Relaxed structures: In0.1875Ga0.8125As0.25Sb0.75/AlAs0.5Sb0.5 on In0.5Ga0.5As(001)

Each layer is strained to the substrate's lattice, and an alloy is one quasirandom cell.

Bulk In0.1875Ga0.8125As0.25Sb0.75, strained in its (001) plane (4 As, 13 Ga, 3 In and 12 Sb atoms), relaxed in r2SCAN+rVV10:
32
Lattice="8.3 0 0 0 8.3 0 0 0 12.5208" pbc="T T T"
Ga 0.032 4.042 0.668
Ga 4.13 4.025 0.695
In 0.106 0.093 0.774
Ga 4.041 0.121 0.797
Sb 6.236 4.016 2.205
Sb 6.148 0.138 2.332
Sb 2.08 4.116 2.297
As 2.15 0.054 2.411
Ga 2.126 6.296 3.789
Ga 2.029 2.03 3.901
In 6.182 6.186 3.864
Ga 6.291 2.123 3.989
As 0.026 2.15 5.356
Sb 0.109 6.149 5.44
Sb 4.14 2.078 5.479
Sb 4.05 6.243 5.58
In 0.008 0.122 6.99
Ga 0.033 4.023 6.967
Ga 4.138 0.052 7.116
Ga 4.122 4.116 7.077
Sb 2.062 4.07 8.63
Sb 6.236 4.092 8.606
Sb 6.171 0.048 8.725
Sb 2.124 0.058 8.74
Ga 2.088 6.181 10.14
Ga 6.199 6.197 10.168
Ga 2.092 2.103 10.341
Ga 6.189 2.092 10.355
As 0.018 2.137 11.672
Sb 0.01 6.155 11.679
As 4.109 2.064 11.771
Sb 4.125 6.228 11.783

Bulk AlAs0.5Sb0.5, strained in its (001) plane (AlAs0.5Sb0.5), relaxed in r2SCAN+rVV10:
{"group": "C2", "cell": {"a": 11.738, "b": 11.738, "c": 11.895, "beta": 90.0}, "sites": [["Al", "2a", 0, 0.2484, 0], ["Al", "2a", 0, 0.7646, 0], ["Al", "2b", 0, 0.2365, 0.5], ["Al", "2b", 0, 0.7497, 0.5], ["Al", "4c", 0.0056, 0.0068, 0.7598], ["Al", "4c", 0.0079, 0.4919, 0.7603], ["Al", "4c", 0.2359, 0.2499, 0.7507], ["Al", "4c", 0.2419, 0.0074, 0.5102], ["Al", "4c", 0.2433, 0.994, 0.0083], ["Al", "4c", 0.2493, 0.2505, 0.2308], ["As", "4c", 0.1193, 0.1253, 0.6306], ["As", "4c", 0.1211, 0.1248, 0.1199], ["As", "4c", 0.1251, 0.88, 0.8797], ["As", "4c", 0.1257, 0.3699, 0.8812], ["Sb", "4c", 0.1251, 0.3711, 0.3706], ["Sb", "4c", 0.1256, 0.879, 0.3702], ["Sb", "4c", 0.1283, 0.6253, 0.1207], ["Sb", "4c", 0.1301, 0.6247, 0.63]]}

A superlattice of the two layers (24 Al, 20 As, 19 Ga, 5 In and 28 Sb atoms), relaxed in r2SCAN:
96
Lattice="8.3 0 0 0 8.3 0 0 0 36.635" pbc="T T T"
Ga 0.041 4.129 0.588
In 0.08 0.01 0.736
Ga 4.126 4.016 0.655
Ga 4.065 0.12 0.843
Sb 6.249 4.031 2.156
Sb 2.073 4.129 2.26
As 2.128 0.04 2.394
Sb 6.17 0.122 2.363
Ga 2.129 6.292 3.788
Ga 2.011 2.032 3.874
In 6.176 6.16 3.877
Ga 6.32 2.143 3.968
Sb 4.144 2.085 5.448
As 0.033 2.155 5.369
Sb 0.111 6.143 5.446
Sb 4.044 6.238 5.591
In 0.006 0.117 7.003
Ga 0.038 4.026 6.988
Ga 4.139 0.063 7.111
Ga 4.119 4.105 7.083
Sb 2.067 4.067 8.65
Sb 6.232 4.09 8.622
Sb 6.163 0.048 8.744
Sb 2.131 0.061 8.758
Ga 2.092 6.178 10.165
Ga 6.189 6.193 10.197
Ga 2.091 2.106 10.37
Ga 6.183 2.095 10.381
As 0.015 2.138 11.702
Sb 0.009 6.147 11.706
As 4.104 2.077 11.815
Sb 4.119 6.212 11.828
Ga 0.021 4.036 13.235
In 0.115 0.09 13.322
Ga 4.029 0.119 13.344
Ga 4.129 4.021 13.304
Sb 6.253 4.001 14.818
Sb 6.145 0.136 14.855
Sb 2.051 4.109 14.896
As 2.149 0.058 14.979
In 6.205 6.218 16.424
Ga 2.089 6.308 16.374
Ga 2.016 2.015 16.508
Ga 6.302 2.063 16.573
As 0.013 2.032 18
Sb 4.15 2.069 18.066
Sb 4.054 6.249 18.114
Sb 0.093 6.257 18.067
Al 8.256 4.017 19.472
Al 0.012 0.125 19.581
Al 4.139 0.025 19.719
Al 4.224 4.145 19.654
As 6.269 0.035 21.013
As 6.293 4.119 21
As 2.032 0.066 21.056
Sb 2.032 4.112 21.106
Al 6.337 6.231 22.353
Al 6.247 2.071 22.452
Al 1.95 6.363 22.488
Al 2.066 1.962 22.619
As 4.204 2.028 23.9
As 8.255 2.043 23.922
Sb 4.185 6.256 23.91
As 8.249 6.272 23.913
Al 8.287 4.156 25.239
Al 4.158 4.02 25.341
Al 8.194 0.012 25.352
Al 4.276 0.115 25.454
Sb 2.049 0.04 26.902
As 6.273 0.055 26.891
Sb 2.037 4.106 26.898
Sb 6.258 4.125 26.911
Al 6.234 6.363 28.325
Al 6.338 1.964 28.451
Al 2.077 6.223 28.457
Al 1.941 2.071 28.58
Sb 4.186 2.034 29.993
As 8.242 2.031 30.024
Sb 4.205 6.278 29.995
Sb 8.254 6.253 30.005
Al 8.164 4.037 31.46
Al 4.311 4.152 31.529
Al 8.285 0.097 31.567
Al 4.156 0.009 31.676
Sb 2.074 4.135 32.914
As 2.036 0.035 32.989
As 6.258 0.03 33.025
As 6.251 4.116 33.039
Al 6.317 6.237 34.378
Al 1.974 6.312 34.397
Al 2.084 2.006 34.464
Al 6.217 2.057 34.471
As 0.021 2.123 35.794
As 0.001 6.171 35.826
As 4.123 2.013 35.87
Sb 4.141 6.27 35.92
